Relaxed structures: amorphous Hf0.5Sc0.5O1.27N0.32 on 4H-SiC

The learned potential PET-MAD made the insulator by melting and quenching. DFT then relaxed each cell, the stacks only partly.

A periodic stack with two interfaces, and hydrogen caps where the channel is cut (C120H24Hf19N15O56Sc19Si120), relaxed in r2SCAN:
373
Lattice="9.2284 5.328 0 -9.2284 5.328 0 0 0 43.7359" pbc="T T T"
Si -4.58 2.653 0.004
Si -1.553 2.682 0.039
Si -6.147 5.314 0.027
Si -1.554 7.982 0.013
Si 1.529 7.986 0.023
Si -0.025 10.64 0.014
Si -0.004 5.318 0.068
C -0.028 1.766 0.63
C 3.053 1.766 0.624
C -4.606 4.432 0.597
C 1.546 4.432 0.604
C 4.608 4.446 0.572
C -1.563 4.458 0.617
C -3.093 7.106 0.599
C -0.01 7.105 0.635
C 3.083 7.106 0.589
C 6.157 7.089 0.629
C -1.55 9.752 0.613
C 1.532 9.762 0.624
Si -0.004 1.774 2.515
Si 3.07 1.776 2.51
Si -4.609 4.439 2.503
Si -1.548 4.445 2.511
Si 1.545 4.434 2.503
Si 4.614 4.443 2.485
Si 7.684 4.437 2.509
Si -3.079 7.102 2.501
Si -0.003 7.106 2.526
Si 3.079 7.101 2.501
Si 6.153 7.097 2.514
Si 1.538 9.766 2.518
C -1.538 0.888 3.142
C 1.538 0.888 3.142
C -6.152 3.552 3.142
C -3.076 3.552 3.142
C 0 3.552 3.142
C 3.076 3.552 3.142
C 6.152 3.552 3.142
C -4.614 6.216 3.142
C -1.538 6.216 3.142
C 1.538 6.216 3.142
C 4.614 6.216 3.142
C 0 8.88 3.142
Si -1.538 0.888 5.036
Si 1.538 0.888 5.036
Si -6.152 3.552 5.036
Si -3.076 3.552 5.036
Si 0 3.552 5.036
Si 3.076 3.552 5.036
Si 6.152 3.552 5.036
Si -4.614 6.216 5.036
Si -1.538 6.216 5.036
Si 1.538 6.216 5.036
Si 4.614 6.216 5.036
Si 0 8.88 5.036
C -3.076 1.776 5.666
C 0 1.776 5.666
C 3.076 1.776 5.666
C -7.69 4.44 5.666
C -4.614 4.44 5.666
C -1.538 4.44 5.666
C 1.538 4.44 5.666
C 4.614 4.44 5.666
C 7.69 4.44 5.666
C -3.076 7.104 5.666
C 0 7.104 5.666
C 3.076 7.104 5.666
Si -3.076 1.776 7.554
Si 0 1.776 7.554
Si 3.076 1.776 7.554
Si -7.69 4.44 7.554
Si -4.614 4.44 7.554
Si -1.538 4.44 7.554
Si 1.538 4.44 7.554
Si 4.614 4.44 7.554
Si 7.69 4.44 7.554
Si -3.076 7.104 7.554
Si 0 7.104 7.554
Si 3.076 7.104 7.554
C 0 0 8.178
C -4.614 2.664 8.178
C -1.538 2.664 8.178
C 1.538 2.664 8.178
C 4.614 2.664 8.178
C -6.152 5.328 8.178
C -3.076 5.328 8.178
C 0 5.328 8.178
C 3.076 5.328 8.178
C 6.152 5.328 8.178
C -1.538 7.992 8.178
C 1.538 7.992 8.178
Si 0 0 10.071
Si -4.614 2.664 10.071
Si -1.538 2.664 10.071
Si 1.538 2.664 10.071
Si 4.614 2.664 10.071
Si -6.152 5.328 10.071
Si -3.076 5.328 10.071
Si 0 5.328 10.071
Si 3.076 5.328 10.071
Si 6.152 5.328 10.071
Si -1.538 7.992 10.071
Si 1.538 7.992 10.071
C -3.076 1.776 10.702
C 0 1.776 10.702
C 3.076 1.776 10.702
C -7.69 4.44 10.702
C -4.614 4.44 10.702
C -1.538 4.44 10.702
C 1.538 4.44 10.702
C 4.614 4.44 10.702
C 7.69 4.44 10.702
C -3.076 7.104 10.702
C 0 7.104 10.702
C 3.076 7.104 10.702
H -3.076 1.776 11.772
H 0 1.776 11.772
H 3.076 1.776 11.772
H -7.69 4.44 11.772
H -4.614 4.44 11.772
H -1.538 4.44 11.772
H 1.538 4.44 11.772
H 4.614 4.44 11.772
H 7.69 4.44 11.772
H -3.076 7.104 11.772
H 0 7.104 11.772
H 3.076 7.104 11.772
H -3.076 1.776 15.632
H 0 1.776 15.632
H 3.076 1.776 15.632
H -7.69 4.44 15.632
H -4.614 4.44 15.632
H -1.538 4.44 15.632
H 1.538 4.44 15.632
H 4.614 4.44 15.632
H 7.69 4.44 15.632
H -3.076 7.104 15.632
H 0 7.104 15.632
H 3.076 7.104 15.632
C -3.076 1.776 16.702
C 0 1.776 16.702
C 3.076 1.776 16.702
C -7.69 4.44 16.702
C -4.614 4.44 16.702
C -1.538 4.44 16.702
C 1.538 4.44 16.702
C 4.614 4.44 16.702
C 7.69 4.44 16.702
C -3.076 7.104 16.702
C 0 7.104 16.702
C 3.076 7.104 16.702
Si 0 0 17.333
Si -4.614 2.664 17.333
Si -1.538 2.664 17.333
Si 1.538 2.664 17.333
Si 4.614 2.664 17.333
Si -6.152 5.328 17.333
Si -3.076 5.328 17.333
Si 0 5.328 17.333
Si 3.076 5.328 17.333
Si 6.152 5.328 17.333
Si -1.538 7.992 17.333
Si 1.538 7.992 17.333
C 0 0 19.227
C -4.614 2.664 19.227
C -1.538 2.664 19.227
C 1.538 2.664 19.227
C 4.614 2.664 19.227
C -6.152 5.328 19.227
C -3.076 5.328 19.227
C 0 5.328 19.227
C 3.076 5.328 19.227
C 6.152 5.328 19.227
C -1.538 7.992 19.227
C 1.538 7.992 19.227
Si -3.076 1.776 19.85
Si 0 1.776 19.85
Si 3.076 1.776 19.85
Si -7.69 4.44 19.85
Si -4.614 4.44 19.85
Si -1.538 4.44 19.85
Si 1.538 4.44 19.85
Si 4.614 4.44 19.85
Si 7.69 4.44 19.85
Si -3.076 7.104 19.85
Si 0 7.104 19.85
Si 3.076 7.104 19.85
C -3.076 1.776 21.738
C 0 1.776 21.738
C 3.076 1.776 21.738
C -7.69 4.44 21.738
C -4.614 4.44 21.738
C -1.538 4.44 21.738
C 1.538 4.44 21.738
C 4.614 4.44 21.738
C 7.69 4.44 21.738
C -3.076 7.104 21.738
C 0 7.104 21.738
C 3.076 7.104 21.738
Si -1.538 0.888 22.369
Si 1.538 0.888 22.369
Si -6.152 3.552 22.369
Si -3.076 3.552 22.369
Si 0 3.552 22.369
Si 3.076 3.552 22.369
Si 6.152 3.552 22.369
Si -4.614 6.216 22.369
Si -1.538 6.216 22.369
Si 1.538 6.216 22.369
Si 4.614 6.216 22.369
Si 0 8.88 22.369
C -1.538 0.888 24.262
C 1.538 0.888 24.262
C -6.152 3.552 24.262
C -3.076 3.552 24.262
C 0 3.552 24.262
C 3.076 3.552 24.262
C 6.152 3.552 24.262
C -4.614 6.216 24.262
C -1.538 6.216 24.262
C 1.538 6.216 24.262
C 4.614 6.216 24.262
C 0 8.88 24.262
Si -3.076 1.775 24.896
Si 0.006 1.788 24.892
Si -7.688 4.441 24.896
Si -4.614 4.439 24.917
Si -1.539 4.442 24.907
Si 1.537 4.438 24.88
Si 4.619 4.433 24.875
Si -6.145 7.105 24.896
Si -3.078 7.1 24.903
Si 0.011 7.1 24.921
Si 3.065 7.108 24.921
Si -1.539 9.759 24.873
C 1.559 4.428 26.747
C -1.54 9.742 26.729
C 0.023 1.811 26.792
C -4.615 4.438 26.839
C -1.535 4.438 26.8
C 4.631 4.432 26.759
C -7.689 4.478 26.792
C -6.119 7.112 26.801
C -3.076 7.094 26.804
C 0.035 7.089 26.811
C 6.157 7.093 26.783
C 3.058 7.112 26.854
Si 3.086 5.295 27.311
Si 9.185 5.345 27.309
Si -1.548 2.654 27.395
Si 1.597 2.687 27.422
Si 4.641 2.682 27.416
Si -6.151 5.349 27.434
Si -3.058 5.319 27.436
Si 6.175 5.311 27.375
Si -1.502 7.955 27.422
Si 0.04 5.294 27.479
Si 4.632 7.976 27.483
Si 1.491 8.069 27.532
O 9.046 5.384 28.932
O 3.129 5.213 28.994
O 6.188 5.166 28.998
O -1.571 2.605 29.056
O 4.636 2.732 29.142
O 1.743 2.77 29.084
O -3.082 5.316 29.127
O -6.181 5.509 29.127
N -1.513 7.834 29.105
N 0.076 5.06 29.158
N 4.628 7.884 29.185
N 1.547 8.303 29.265
Hf 2.969 7.033 29.888
Sc -8.074 4.957 30.116
Hf 0.017 3.239 30.225
Hf -2.451 9.105 30.236
Sc -1.225 6.082 30.315
Hf -4.609 6.211 30.343
Sc -3.132 3.144 30.479
Hf 3.299 3.873 30.624
O -1.451 4.132 31.262
O -2.868 7.218 31.334
N 0.386 1.337 31.419
O -4.557 4.491 31.414
O 5.124 4.259 31.581
O 1.523 3.777 31.691
N 3 5.946 31.675
O -0.93 9.561 31.67
O 6.138 6.858 31.752
N -5.619 7.317 31.754
O 0.111 6.602 31.909
Sc -1.255 0.861 32.469
Sc 1.778 1.931 32.789
Sc 1.354 5.348 32.973
Hf 4.61 6.006 32.95
Sc -3.886 7.948 32.997
Hf -0.397 8.133 33.028
Sc -5.021 4.664 33.313
O -6.681 5.601 33.961
O -3.678 6.038 33.956
N 4.309 8.032 34.028
O 4.555 4.155 34.092
O 6.385 6.163 34.19
O -0.08 0.947 34.257
N -1.9 8.555 34.276
O 1.553 3.324 34.437
O 2.645 5.819 34.533
O -0.428 6.258 34.484
O 1.029 8.6 34.457
O -1.676 3.563 34.588
Hf -2.284 5.447 35.205
Hf -3.353 2.517 35.382
Hf -8.004 5.187 35.376
Hf 6.944 4.793 35.518
Sc 2.782 7.498 35.478
Hf -0.034 2.835 35.571
Sc 3.337 4.042 35.697
Hf -0.479 7.646 35.98
O -3.537 4.319 36.337
O -1.794 1.511 36.511
O -0.475 9.666 36.566
N -2.093 6.815 36.747
O 0.94 1.416 36.755
O 3.614 2.258 36.775
O 0.065 4.293 36.816
N 5.487 4.28 36.792
N 4.439 7.324 36.787
O -6.684 4.454 36.909
O 1.164 7.298 37.057
O 2.971 5.057 37.551
Hf -3.748 7.6 37.653
Sc -4.844 3.827 37.953
Hf 4.74 5.773 38.009
Sc -6.598 6.357 38.038
Sc -0.84 1.049 38.257
Sc 1.004 5.344 38.263
O -4.504 5.769 38.512
Sc 1.203 8.815 38.557
O -8.383 5.59 39.125
O 6.744 5.535 39.237
O -6.31 3.94 39.529
O 4.766 7.3 39.519
O -1.252 2.425 39.614
O 1.479 3.976 39.637
O -0.623 5.523 39.645
O 1.627 6.979 39.636
N -3.65 8.168 39.61
O -0.537 8.581 39.664
O -6.251 7.027 39.93
Hf -2.281 9.253 40.548
Sc -0.212 3.79 40.746
Sc -4.361 6.431 40.669
Sc 3.14 7.703 40.808
Hf -2.853 1.738 40.85
Sc 2.945 3.582 40.92
Hf -0.026 6.959 40.859
Hf -7.694 6.044 41.041
N 6.283 5.36 41.929
N 1.402 2.585 41.962
O 3.062 5.359 41.994
O -3.203 5.452 42.004
O -4.462 2.577 42.075
O 4.481 2.621 42.087
O -1.606 2.774 42.124
O -6.164 5.301 42.092
O 1.5 7.91 42.096
O -1.501 7.959 42.066
O 0.034 10.61 42.105
O -0.012 5.351 42.159
Si -3.099 5.348 43.634
Si 1.495 2.645 43.7
Si 4.584 2.656 43.729
Si 3.075 5.336 43.65
Si 6.162 5.322 43.655

A periodic stack with two interfaces, and hydrogen caps where the channel is cut (C120H24Hf19N15O56Sc19Si120), relaxed in r2SCAN:
373
Lattice="9.2284 5.328 0 -9.2284 5.328 0 0 0 43.758" pbc="T T T"
Si -4.594 2.697 0.002
Si -3.067 5.345 0.013
Si 3.093 5.33 0.041
Si -1.549 2.661 0.097
Si 0.013 5.353 0.052
C -3.086 1.79 0.642
C 0.013 1.78 0.615
C 3.091 1.801 0.623
C -7.664 4.463 0.584
C -4.608 4.459 0.619
C -1.523 4.455 0.642
C 1.544 4.455 0.636
C 4.644 4.463 0.61
C 7.694 4.454 0.6
C -3.067 7.129 0.588
C 0.009 7.13 0.599
C 3.088 7.13 0.61
Si 0.007 1.772 2.512
Si 3.078 1.778 2.503
Si -7.682 4.445 2.493
Si -4.618 4.443 2.508
Si -1.535 4.443 2.53
Si 1.539 4.438 2.521
Si 4.623 4.441 2.506
Si 7.688 4.44 2.501
Si -3.077 7.111 2.497
Si 0.002 7.109 2.512
Si 3.079 7.112 2.512
Si 6.147 7.103 2.529
C -1.538 0.888 3.142
C 1.538 0.888 3.142
C -6.152 3.552 3.142
C -3.076 3.552 3.142
C 0 3.552 3.142
C 3.076 3.552 3.142
C 6.152 3.552 3.142
C -4.614 6.216 3.142
C -1.538 6.216 3.142
C 1.538 6.216 3.142
C 4.614 6.216 3.142
C 0 8.88 3.142
Si -1.538 0.888 5.036
Si 1.538 0.888 5.036
Si -6.152 3.552 5.036
Si -3.076 3.552 5.036
Si 0 3.552 5.036
Si 3.076 3.552 5.036
Si 6.152 3.552 5.036
Si -4.614 6.216 5.036
Si -1.538 6.216 5.036
Si 1.538 6.216 5.036
Si 4.614 6.216 5.036
Si 0 8.88 5.036
C -3.076 1.776 5.666
C 0 1.776 5.666
C 3.076 1.776 5.666
C -7.69 4.44 5.666
C -4.614 4.44 5.666
C -1.538 4.44 5.666
C 1.538 4.44 5.666
C 4.614 4.44 5.666
C 7.69 4.44 5.666
C -3.076 7.104 5.666
C 0 7.104 5.666
C 3.076 7.104 5.666
Si -3.076 1.776 7.554
Si 0 1.776 7.554
Si 3.076 1.776 7.554
Si -7.69 4.44 7.554
Si -4.614 4.44 7.554
Si -1.538 4.44 7.554
Si 1.538 4.44 7.554
Si 4.614 4.44 7.554
Si 7.69 4.44 7.554
Si -3.076 7.104 7.554
Si 0 7.104 7.554
Si 3.076 7.104 7.554
C 0 0 8.178
C -4.614 2.664 8.178
C -1.538 2.664 8.178
C 1.538 2.664 8.178
C 4.614 2.664 8.178
C -6.152 5.328 8.178
C -3.076 5.328 8.178
C 0 5.328 8.178
C 3.076 5.328 8.178
C 6.152 5.328 8.178
C -1.538 7.992 8.178
C 1.538 7.992 8.178
Si 0 0 10.071
Si -4.614 2.664 10.071
Si -1.538 2.664 10.071
Si 1.538 2.664 10.071
Si 4.614 2.664 10.071
Si -6.152 5.328 10.071
Si -3.076 5.328 10.071
Si 0 5.328 10.071
Si 3.076 5.328 10.071
Si 6.152 5.328 10.071
Si -1.538 7.992 10.071
Si 1.538 7.992 10.071
C -3.076 1.776 10.702
C 0 1.776 10.702
C 3.076 1.776 10.702
C -7.69 4.44 10.702
C -4.614 4.44 10.702
C -1.538 4.44 10.702
C 1.538 4.44 10.702
C 4.614 4.44 10.702
C 7.69 4.44 10.702
C -3.076 7.104 10.702
C 0 7.104 10.702
C 3.076 7.104 10.702
H -3.076 1.776 11.772
H 0 1.776 11.772
H 3.076 1.776 11.772
H -7.69 4.44 11.772
H -4.614 4.44 11.772
H -1.538 4.44 11.772
H 1.538 4.44 11.772
H 4.614 4.44 11.772
H 7.69 4.44 11.772
H -3.076 7.104 11.772
H 0 7.104 11.772
H 3.076 7.104 11.772
H -3.076 1.776 15.632
H 0 1.776 15.632
H 3.076 1.776 15.632
H -7.69 4.44 15.632
H -4.614 4.44 15.632
H -1.538 4.44 15.632
H 1.538 4.44 15.632
H 4.614 4.44 15.632
H 7.69 4.44 15.632
H -3.076 7.104 15.632
H 0 7.104 15.632
H 3.076 7.104 15.632
C -3.076 1.776 16.702
C 0 1.776 16.702
C 3.076 1.776 16.702
C -7.69 4.44 16.702
C -4.614 4.44 16.702
C -1.538 4.44 16.702
C 1.538 4.44 16.702
C 4.614 4.44 16.702
C 7.69 4.44 16.702
C -3.076 7.104 16.702
C 0 7.104 16.702
C 3.076 7.104 16.702
Si 0 0 17.333
Si -4.614 2.664 17.333
Si -1.538 2.664 17.333
Si 1.538 2.664 17.333
Si 4.614 2.664 17.333
Si -6.152 5.328 17.333
Si -3.076 5.328 17.333
Si 0 5.328 17.333
Si 3.076 5.328 17.333
Si 6.152 5.328 17.333
Si -1.538 7.992 17.333
Si 1.538 7.992 17.333
C 0 0 19.227
C -4.614 2.664 19.227
C -1.538 2.664 19.227
C 1.538 2.664 19.227
C 4.614 2.664 19.227
C -6.152 5.328 19.227
C -3.076 5.328 19.227
C 0 5.328 19.227
C 3.076 5.328 19.227
C 6.152 5.328 19.227
C -1.538 7.992 19.227
C 1.538 7.992 19.227
Si -3.076 1.776 19.85
Si 0 1.776 19.85
Si 3.076 1.776 19.85
Si -7.69 4.44 19.85
Si -4.614 4.44 19.85
Si -1.538 4.44 19.85
Si 1.538 4.44 19.85
Si 4.614 4.44 19.85
Si 7.69 4.44 19.85
Si -3.076 7.104 19.85
Si 0 7.104 19.85
Si 3.076 7.104 19.85
C -3.076 1.776 21.738
C 0 1.776 21.738
C 3.076 1.776 21.738
C -7.69 4.44 21.738
C -4.614 4.44 21.738
C -1.538 4.44 21.738
C 1.538 4.44 21.738
C 4.614 4.44 21.738
C 7.69 4.44 21.738
C -3.076 7.104 21.738
C 0 7.104 21.738
C 3.076 7.104 21.738
Si -1.538 0.888 22.369
Si 1.538 0.888 22.369
Si -6.152 3.552 22.369
Si -3.076 3.552 22.369
Si 0 3.552 22.369
Si 3.076 3.552 22.369
Si 6.152 3.552 22.369
Si -4.614 6.216 22.369
Si -1.538 6.216 22.369
Si 1.538 6.216 22.369
Si 4.614 6.216 22.369
Si 0 8.88 22.369
C -1.538 0.888 24.262
C 1.538 0.888 24.262
C -6.152 3.552 24.262
C -3.076 3.552 24.262
C 0 3.552 24.262
C 3.076 3.552 24.262
C 6.152 3.552 24.262
C -4.614 6.216 24.262
C -1.538 6.216 24.262
C 1.538 6.216 24.262
C 4.614 6.216 24.262
C 0 8.88 24.262
Si -0.001 1.77 24.886
Si -4.616 4.428 24.893
Si -1.54 4.438 24.907
Si 1.529 4.434 24.904
Si 4.617 4.44 24.906
Si 7.686 4.445 24.901
Si -6.153 7.098 24.885
Si -3.077 7.093 24.892
Si 0 7.1 24.894
Si 3.071 7.101 24.902
Si 6.151 7.1 24.915
Si 1.54 9.764 24.89
C -0.005 1.747 26.764
C -4.629 4.394 26.776
C -1.551 4.425 26.796
C 1.508 4.409 26.807
C 4.61 4.424 26.81
C 7.675 4.441 26.805
C -6.157 7.076 26.764
C -3.087 7.065 26.79
C -0.007 7.096 26.773
C 3.055 7.075 26.805
C 6.148 7.091 26.824
C 1.541 9.748 26.765
Si -1.544 7.976 27.345
Si 1.532 2.612 27.372
Si -1.522 2.654 27.43
Si -6.147 5.297 27.42
Si -3.108 5.267 27.408
Si 3.045 5.29 27.387
Si 4.594 7.949 27.427
Si -4.636 7.952 27.382
Si 1.518 7.983 27.429
Si 0.017 10.63 27.375
Si -0.036 5.337 27.484
Si 6.138 5.33 27.507
O 1.543 2.494 29.037
O 2.963 5.232 29.042
O -4.597 7.91 29.031
O -1.584 8.019 29.014
O -1.411 2.609 29.051
O -3.217 5.158 29.075
O -9.146 5.283 29.057
N -6.117 5.277 29.124
O 4.519 7.901 29.096
O 1.435 8.052 29.064
N -0.103 5.394 29.187
N 6.105 5.329 29.278
Hf 5.922 3.471 30.159
Sc 1.222 4.226 30.18
Sc 0.044 8.644 30.248
Sc -1.653 1.162 30.316
Hf -4.833 4.246 30.327
Sc -1.71 5.776 30.336
Hf -7.552 6.129 30.325
Hf 3.94 6.055 30.608
N -2.134 7.699 31.494
N -0.12 0.207 31.598
O 4.812 4.423 31.571
N 2.329 5.213 31.596
O 3.801 7.896 31.555
O -2.57 2.189 31.741
O 1.832 2.373 31.687
O -6.354 4.971 31.674
O -3.354 5 31.71
O -0.638 4.66 31.869
N 0.685 8.056 32.226
Sc 3.235 3.726 32.822
Sc 0.866 6.058 32.787
Hf -2.095 3.67 32.891
Hf 2.494 8.676 32.929
Hf -3.221 6.749 33.033
Sc 0.677 1.459 33.126
Sc -0.849 9.262 33.06
O -4.938 7.415 33.665
O 2.547 6.684 33.785
O -8.155 4.948 34.067
O -0.77 2.601 34.174
N -1.996 7.839 34.283
O 1.85 3.026 34.355
N -2.736 5.162 34.38
O 7.486 5.198 34.498
O 0.108 5.498 34.596
O 4.334 4.512 34.697
O -3.519 2.475 34.784
N -5.94 3.519 34.943
Sc 3.938 6.522 35.092
Sc 0.364 3.736 35.539
Sc -1.999 1.497 35.61
Hf 6.256 3.91 35.561
Hf -4.191 4.333 35.626
Hf -1.406 6.367 35.596
Sc 3.401 2.609 35.693
Hf -7.261 4.751 35.831
O -5.714 5.916 36.108
O 6.066 5.626 36.758
N -1.588 8.077 36.931
O 0.235 0.233 37.018
O -1.141 2.795 37.05
O 1.627 3.008 37.077
N 4.889 3.089 37.05
O -0.097 5.242 37.121
O -2.848 5.597 37.063
O 3.188 6.017 37.163
O 1.718 8.676 37.344
O -4.227 3.36 37.394
Sc -0.182 9.07 37.895
Sc 1.7 4.863 38.231
Hf 3.464 7.833 38.157
Hf 0.295 1.755 38.322
Hf -1.69 4.458 38.28
Sc 4.861 4.887 38.299
Hf -3.089 7.43 38.292
O 0.129 3.713 39.281
O 6.361 3.829 39.372
O 3.146 3.893 39.385
O -1.484 6.213 39.398
O 1.711 1.112 39.615
N 4.574 6.62 39.557
O -1.204 1.156 39.697
O 1.586 6.44 39.672
O -4.518 6.47 39.679
O -6.055 3.614 39.908
O -2.791 3.724 39.856
O -0.004 8.92 39.89
Sc -2.941 1.845 40.629
Hf 3.203 2.341 40.663
Sc -0.185 6.998 40.702
Sc -7.636 4.733 40.839
Hf -4.413 4.812 40.791
Sc 7.604 4.453 40.889
Hf 3.116 6.887 40.973
Hf -0.084 3.51 41.239
N 1.538 2.75 42.001
N -6.04 5.462 41.951
O -4.568 2.688 42.065
O 4.519 2.762 42.093
O -0.033 5.328 42.108
O 6.295 5.501 42.067
O -1.442 8.049 42.058
O 1.569 7.987 42.057
O 0.014 10.558 42.09
O -1.589 2.659 42.192
O -3.083 5.289 42.154
O 3.098 5.372 42.175
Si 1.568 2.677 43.731
Si 4.613 2.695 43.714
Si -9.216 5.33 43.734
Si -6.117 5.382 43.675
Si 6.17 5.365 43.721
Si -1.533 8.011 43.717
Si 1.552 8.017 43.739
